Relaxed point defects in Ag2SnTe2Se (Cmc21)

Each is one defect in a periodic cell, named by the atoms that it adds and removes. Nearby atoms may have rearranged, and its site needn't be the most stable one. Unless it was free, the lattice is the bulk crystal's, which may come from another functional.

Ag in place of one Se atom (Ag17Se7Sn8Te16, charge -4, atomic moments summing to 0.7 μB), loosely relaxed in r2SCAN:
48
Lattice="0 -7.688 7.2866 0 -7.688 -7.2866 13.5499 0 0" pbc="T T T"
Te 2.23 -6.226 -4.854
Te 11.363 -6.2 -4.777
Te 4.609 -10.07 -4.637
Te 8.953 -10.095 -4.62
Se 0 -10.262 -4.529
Ag 2.229 -8.788 -3.9
Ag 11.323 -8.793 -3.913
Sn 6.781 -8.868 -3.48
Se 6.79 -6.318 -3.506
Ag 4.326 -5.072 -3.52
Ag 9.249 -5.023 -3.489
Sn 0.056 -5.253 -3.385
Se 0.005 -12.75 -1.07
Te 2.18 -8.964 -1.125
Te 11.442 -8.887 -1.121
Te 4.657 -12.861 -1.028
Te 8.914 -12.844 -0.983
Se 6.784 -9.036 -0.84
Ag 13.516 -5.877 -0.723
Te 4.399 -4.991 -0.721
Te 9.144 -4.988 -0.696
Te 2.082 -1.482 -0.723
Te 11.425 -1.435 -0.699
Sn 6.771 -6.411 -0.57
Ag 2.255 -14.061 -0.375
Ag 11.323 -14.024 -0.283
Ag 9.196 -10.222 -0.152
Ag 4.429 -10.276 -0.1
Ag 4.693 -2.262 -0.142
Ag 8.832 -2.263 -0.121
Sn 13.509 -3.195 0.088
Sn 0.016 -10.308 0.176
Sn 6.779 -14.234 0.349
Ag 2.467 -6.719 0.292
Ag 11.052 -6.704 0.373
Se 6.766 -6.456 2.294
Te 9.049 -10.172 2.648
Te 4.489 -10.178 2.688
Se 0.009 -10.435 3.025
Te 2.283 -6.368 2.958
Te 11.231 -6.402 3.039
Sn 6.772 -8.815 3.4
Ag 4.796 -5.03 3.501
Ag 8.707 -5.045 3.554
Sn 13.529 -5.013 3.629
Ag 2.155 -9.071 3.8
Ag 11.38 -9.146 3.826
Se 6.769 -8.747 6.017
